Relaxed surfaces of Sc6Nb5HfO24 (P-1)

Miller indices refer to the conventional cell with roughly a = 15.0 Å, b = 7.7 Å, c = 9.1 Å, alpha = 95.0°, beta = 82.3°, gamma = 125.5°. A slab's termination, or an adsorbate's site, needn't be the most stable one. Unless it was free, the lattice is the bulk crystal's, which may come from another functional.

A (2-11) slab with H added as an adsorbate (1 H, 4 Hf, 20 Nb, 96 O and 24 Sc atoms, net moment 3 μB), relaxed in r2SCAN with the first 90 atoms held:
145
Lattice="11.4278 0 0 5.0378 12.9854 0 0 0 25.234" pbc="T T F"
O 3.928 3.112 6.22
O 6.286 9.374 6.247
O 10.615 0.959 6.33
O 7.773 2.405 6.31
O 12.4 4.497 6.323
O 5.565 6.52 6.312
O 13.19 7.389 6.312
O 10.275 8.852 6.324
O 14.948 10.942 6.303
O 11.01 11.825 6.276
O 8.609 5.309 6.37
O 7.864 12.898 6.39
Sc 6.907 0.619 6.867
Sc 11.509 2.74 6.895
Sc 14.042 9.15 6.895
Sc 4.697 4.747 6.971
Sc 9.448 7.109 7.018
Sc 7.053 10.99 7.14
Nb 15.274 12.434 7.346
Nb 8.159 3.848 7.405
Nb 12.803 5.942 7.402
Nb 5.96 7.941 7.381
Nb 10.665 10.359 7.352
Hf 3.512 1.683 7.452
O 5.453 1.312 7.943
O 1.515 1.884 7.906
O 4.106 8.41 7.942
O 12.548 9.965 7.863
O 8.79 10.561 7.919
O 5.749 12.225 7.916
O 13.404 12.757 7.852
O 10.034 3.436 7.981
O 6.295 4.147 7.975
O 3.229 5.619 7.985
O 10.938 6.267 7.978
O 7.847 7.767 7.955
O 6.497 9.687 8.957
O 10.609 0.781 9.121
O 7.705 2.431 9.12
O 3.931 3.051 9.056
O 12.355 4.552 9.125
O 8.611 5.189 9.13
O 13.237 7.349 9.118
O 10.192 8.822 9.083
O 15.007 11.173 9.081
O 10.985 11.603 9.083
O 3.071 0.262 9.184
O 5.566 6.757 9.15
Hf 12.957 11.364 9.539
Nb 1.241 0.535 9.576
Nb 5.849 2.7 9.592
Nb 10.479 4.886 9.626
Nb 3.67 7.044 9.618
Nb 8.36 9.197 9.575
Sc 2.426 3.817 10.302
Sc 11.739 8.138 10.315
Sc 4.982 10.288 10.294
Sc 9.625 12.414 10.327
Sc 9.12 1.659 10.396
Sc 7.1 5.924 10.353
O 5.597 1.234 10.725
O 1.332 2.042 10.677
O 8.106 7.744 10.721
O 3.895 8.542 10.716
O 8.506 10.675 10.732
O 6.039 12.064 10.729
O 13.158 12.911 10.745
O 10.278 3.406 10.765
O 5.97 4.174 10.756
O 3.489 5.563 10.774
O 10.667 6.355 10.762
O 12.825 9.799 10.752
O 10.484 0.941 12.009
O 7.961 2.249 11.989
O 3.652 3.097 12.005
O 12.613 4.486 12.002
O 8.294 5.362 11.982
O 5.796 6.619 12.018
O 13.013 7.417 12.013
O 10.452 8.805 11.972
O 6.202 9.597 11.96
O 15.149 10.987 11.978
O 10.84 11.755 11.969
O 3.321 0.133 12.057
Sc 6.961 0.517 12.338
Sc 11.494 2.746 12.407
Sc 4.709 4.872 12.44
Sc 9.38 7.022 12.419
Sc 14.019 9.237 12.381
Sc 7.265 11.343 12.432
Nb 6.015 8.117 13.116
Nb 10.64 10.275 13.107
Nb 15.28 12.461 13.143
Nb 3.42 1.638 13.161
Hf 8.163 3.796 13.191
Nb 12.761 5.962 13.157
O 5.474 1.392 13.616
O 1.592 1.935 13.571
O 10.919 6.335 13.649
O 7.877 7.806 13.622
O 4.122 8.396 13.585
O 12.507 9.969 13.607
O 8.763 10.604 13.607
O 13.417 12.73 13.615
O 10.134 3.555 13.653
O 6.119 3.996 13.653
O 5.765 12.121 13.67
O 3.191 5.479 13.765
O 3.143 0.296 14.828
O 10.631 0.855 14.785
O 3.949 2.941 14.815
O 12.327 4.617 14.807
O 5.578 6.738 14.789
O 13.268 7.394 14.776
O 10.179 8.895 14.757
O 6.457 9.542 14.751
O 14.828 11.009 14.762
O 11.088 11.727 14.75
O 7.716 2.411 14.881
O 8.573 5.193 14.876
Hf 1.153 0.508 15.291
Nb 8.314 9.222 15.33
Nb 12.965 11.32 15.325
Nb 5.843 2.735 15.386
Nb 10.454 4.821 15.372
Nb 3.721 7.188 15.35
Sc 2.605 4.11 15.604
Sc 11.677 8.068 15.715
Sc 9.178 1.558 15.849
Sc 7.076 6.018 15.834
Sc 4.989 10.402 15.774
Sc 9.613 12.428 15.833
O 5.469 1.223 16.406
O 1.547 2.315 16.411
O 6.178 4.225 16.433
O 10.848 6.317 16.408
O 7.926 7.776 16.424
O 4.121 8.611 16.418
O 12.514 9.862 16.366
O 8.719 10.668 16.408
O 13.353 12.763 16.421
O 10.16 3.332 16.458
O 3.374 5.742 16.471
O 5.764 12.047 16.507
H 12.159 2.623 16.834

A (2-11) slab (4 Hf, 20 Nb, 96 O and 24 Sc atoms, net moment 4 μB), relaxed in HSE06+D4 with the first 90 atoms held:
144
Lattice="11.4278 0 0 5.0378 12.9854 0 0 0 25.234" pbc="T T F"
O 3.928 3.112 6.22
O 6.286 9.374 6.247
O 10.615 0.959 6.33
O 7.773 2.405 6.31
O 12.4 4.497 6.323
O 5.565 6.52 6.312
O 13.19 7.389 6.312
O 10.275 8.852 6.324
O 14.948 10.942 6.303
O 11.01 11.825 6.276
O 8.609 5.309 6.37
O 7.864 12.898 6.39
Sc 6.907 0.619 6.867
Sc 11.509 2.74 6.895
Sc 14.042 9.15 6.895
Sc 4.697 4.747 6.971
Sc 9.448 7.109 7.018
Sc 7.053 10.99 7.14
Nb 15.274 12.434 7.346
Nb 8.159 3.848 7.405
Nb 12.803 5.942 7.402
Nb 5.96 7.941 7.381
Nb 10.665 10.359 7.352
Hf 3.512 1.683 7.452
O 5.453 1.312 7.943
O 1.515 1.884 7.906
O 4.106 8.41 7.942
O 12.548 9.965 7.863
O 8.79 10.561 7.919
O 5.749 12.225 7.916
O 13.404 12.757 7.852
O 10.034 3.436 7.981
O 6.295 4.147 7.975
O 3.229 5.619 7.985
O 10.938 6.267 7.978
O 7.847 7.767 7.955
O 6.497 9.687 8.957
O 10.609 0.781 9.121
O 7.705 2.431 9.12
O 3.931 3.051 9.056
O 12.355 4.552 9.125
O 8.611 5.189 9.13
O 13.237 7.349 9.118
O 10.192 8.822 9.083
O 15.007 11.173 9.081
O 10.985 11.603 9.083
O 3.071 0.262 9.184
O 5.566 6.757 9.15
Hf 12.957 11.364 9.539
Nb 1.241 0.535 9.576
Nb 5.849 2.7 9.592
Nb 10.479 4.886 9.626
Nb 3.67 7.044 9.618
Nb 8.36 9.197 9.575
Sc 2.426 3.817 10.302
Sc 11.739 8.138 10.315
Sc 4.982 10.288 10.294
Sc 9.625 12.414 10.327
Sc 9.12 1.659 10.396
Sc 7.1 5.924 10.353
O 5.597 1.234 10.725
O 1.332 2.042 10.677
O 8.106 7.744 10.721
O 3.895 8.542 10.716
O 8.506 10.675 10.732
O 6.039 12.064 10.729
O 13.158 12.911 10.745
O 10.278 3.406 10.765
O 5.97 4.174 10.756
O 3.489 5.563 10.774
O 10.667 6.355 10.762
O 12.825 9.799 10.752
O 10.484 0.941 12.009
O 7.961 2.249 11.989
O 3.652 3.097 12.005
O 12.613 4.486 12.002
O 8.294 5.362 11.982
O 5.796 6.619 12.018
O 13.013 7.417 12.013
O 10.452 8.805 11.972
O 6.202 9.597 11.96
O 15.149 10.987 11.978
O 10.84 11.755 11.969
O 3.321 0.133 12.057
Sc 6.961 0.517 12.338
Sc 11.494 2.746 12.407
Sc 4.709 4.872 12.44
Sc 9.38 7.022 12.419
Sc 14.019 9.237 12.381
Sc 7.265 11.343 12.432
Nb 3.36 1.646 13.136
Nb 12.754 5.966 13.135
Nb 6.021 8.115 13.094
Nb 10.639 10.274 13.084
Nb 15.265 12.458 13.119
Hf 8.144 3.806 13.182
O 1.563 1.905 13.528
O 5.463 1.393 13.577
O 10.131 3.56 13.632
O 6.115 3.996 13.626
O 10.937 6.34 13.62
O 7.873 7.818 13.589
O 4.131 8.407 13.558
O 12.497 9.988 13.573
O 8.768 10.599 13.574
O 5.752 12.116 13.646
O 13.421 12.736 13.585
O 3.185 5.486 13.748
O 13.272 7.397 14.738
O 10.178 8.902 14.718
O 6.469 9.549 14.707
O 14.812 11.019 14.718
O 11.082 11.744 14.71
O 3.139 0.309 14.786
O 10.628 0.846 14.766
O 3.94 2.948 14.751
O 12.33 4.601 14.774
O 8.586 5.207 14.841
O 5.579 6.777 14.761
O 7.694 2.418 14.86
Hf 1.131 0.463 15.252
Nb 5.841 2.796 15.343
Nb 10.456 4.794 15.337
Nb 3.727 7.221 15.304
Nb 8.317 9.237 15.281
Nb 12.95 11.316 15.279
Sc 2.642 4.186 15.528
Sc 11.666 8.047 15.659
Sc 4.978 10.391 15.701
Sc 9.161 1.556 15.806
Sc 7.085 6.035 15.775
Sc 9.618 12.445 15.792
O 5.456 1.256 16.302
O 1.812 2.267 16.312
O 10.853 6.301 16.346
O 12.505 9.862 16.296
O 8.723 10.68 16.34
O 10.106 3.336 16.396
O 6.168 4.255 16.395
O 3.403 5.792 16.423
O 7.933 7.794 16.357
O 4.109 8.635 16.366
O 13.336 12.757 16.358
O 5.756 12.011 16.462

A (2-11) slab with H added as an adsorbate (1 H, 4 Hf, 20 Nb, 96 O and 24 Sc atoms, net moment 3 μB), relaxed in HSE06+D4 with the first 90 atoms held:
145
Lattice="11.4278 0 0 5.0378 12.9854 0 0 0 25.234" pbc="T T F"
O 3.928 3.112 6.22
O 6.286 9.374 6.247
O 10.615 0.959 6.33
O 7.773 2.405 6.31
O 12.4 4.497 6.323
O 5.565 6.52 6.312
O 13.19 7.389 6.312
O 10.275 8.852 6.324
O 14.948 10.942 6.303
O 11.01 11.825 6.276
O 8.609 5.309 6.37
O 7.864 12.898 6.39
Sc 6.907 0.619 6.867
Sc 11.509 2.74 6.895
Sc 14.042 9.15 6.895
Sc 4.697 4.747 6.971
Sc 9.448 7.109 7.018
Sc 7.053 10.99 7.14
Nb 15.274 12.434 7.346
Nb 8.159 3.848 7.405
Nb 12.803 5.942 7.402
Nb 5.96 7.941 7.381
Nb 10.665 10.359 7.352
Hf 3.512 1.683 7.452
O 5.453 1.312 7.943
O 1.515 1.884 7.906
O 4.106 8.41 7.942
O 12.548 9.965 7.863
O 8.79 10.561 7.919
O 5.749 12.225 7.916
O 13.404 12.757 7.852
O 10.034 3.436 7.981
O 6.295 4.147 7.975
O 3.229 5.619 7.985
O 10.938 6.267 7.978
O 7.847 7.767 7.955
O 6.497 9.687 8.957
O 10.609 0.781 9.121
O 7.705 2.431 9.12
O 3.931 3.051 9.056
O 12.355 4.552 9.125
O 8.611 5.189 9.13
O 13.237 7.349 9.118
O 10.192 8.822 9.083
O 15.007 11.173 9.081
O 10.985 11.603 9.083
O 3.071 0.262 9.184
O 5.566 6.757 9.15
Hf 12.957 11.364 9.539
Nb 1.241 0.535 9.576
Nb 5.849 2.7 9.592
Nb 10.479 4.886 9.626
Nb 3.67 7.044 9.618
Nb 8.36 9.197 9.575
Sc 2.426 3.817 10.302
Sc 11.739 8.138 10.315
Sc 4.982 10.288 10.294
Sc 9.625 12.414 10.327
Sc 9.12 1.659 10.396
Sc 7.1 5.924 10.353
O 5.597 1.234 10.725
O 1.332 2.042 10.677
O 8.106 7.744 10.721
O 3.895 8.542 10.716
O 8.506 10.675 10.732
O 6.039 12.064 10.729
O 13.158 12.911 10.745
O 10.278 3.406 10.765
O 5.97 4.174 10.756
O 3.489 5.563 10.774
O 10.667 6.355 10.762
O 12.825 9.799 10.752
O 10.484 0.941 12.009
O 7.961 2.249 11.989
O 3.652 3.097 12.005
O 12.613 4.486 12.002
O 8.294 5.362 11.982
O 5.796 6.619 12.018
O 13.013 7.417 12.013
O 10.452 8.805 11.972
O 6.202 9.597 11.96
O 15.149 10.987 11.978
O 10.84 11.755 11.969
O 3.321 0.133 12.057
Sc 6.961 0.517 12.338
Sc 11.494 2.746 12.407
Sc 4.709 4.872 12.44
Sc 9.38 7.022 12.419
Sc 14.019 9.237 12.381
Sc 7.265 11.343 12.432
Nb 3.366 1.645 13.137
Nb 12.759 5.964 13.133
Nb 6.015 8.116 13.094
Nb 10.64 10.274 13.083
Nb 15.276 12.459 13.12
Hf 8.14 3.806 13.179
O 1.572 1.922 13.54
O 5.468 1.395 13.581
O 10.128 3.557 13.633
O 6.115 4.001 13.629
O 10.927 6.331 13.616
O 7.867 7.813 13.596
O 4.128 8.401 13.559
O 12.496 9.986 13.577
O 8.768 10.596 13.573
O 5.757 12.126 13.639
O 13.425 12.739 13.587
O 3.183 5.491 13.736
O 13.267 7.4 14.736
O 10.178 8.905 14.72
O 6.464 9.552 14.71
O 14.816 11.018 14.722
O 11.088 11.754 14.706
O 3.144 0.314 14.784
O 10.632 0.842 14.759
O 3.942 2.952 14.751
O 12.328 4.619 14.764
O 8.587 5.206 14.845
O 5.571 6.765 14.759
O 7.695 2.43 14.865
Hf 1.144 0.485 15.265
Nb 5.84 2.807 15.346
Nb 10.457 4.821 15.322
Nb 3.716 7.192 15.302
Nb 8.316 9.242 15.28
Nb 12.956 11.332 15.276
Sc 2.605 4.124 15.546
Sc 11.676 8.072 15.661
Sc 4.975 10.386 15.712
Sc 9.17 1.564 15.788
Sc 7.084 6.045 15.77
Sc 9.622 12.451 15.786
O 5.455 1.265 16.305
O 10.857 6.315 16.34
O 12.508 9.879 16.299
O 8.724 10.685 16.338
O 1.54 2.318 16.351
O 10.161 3.338 16.395
O 6.173 4.264 16.4
O 3.37 5.753 16.408
O 7.931 7.8 16.36
O 4.104 8.609 16.36
O 13.344 12.771 16.356
O 5.758 12.016 16.458
H 12.145 2.637 16.75
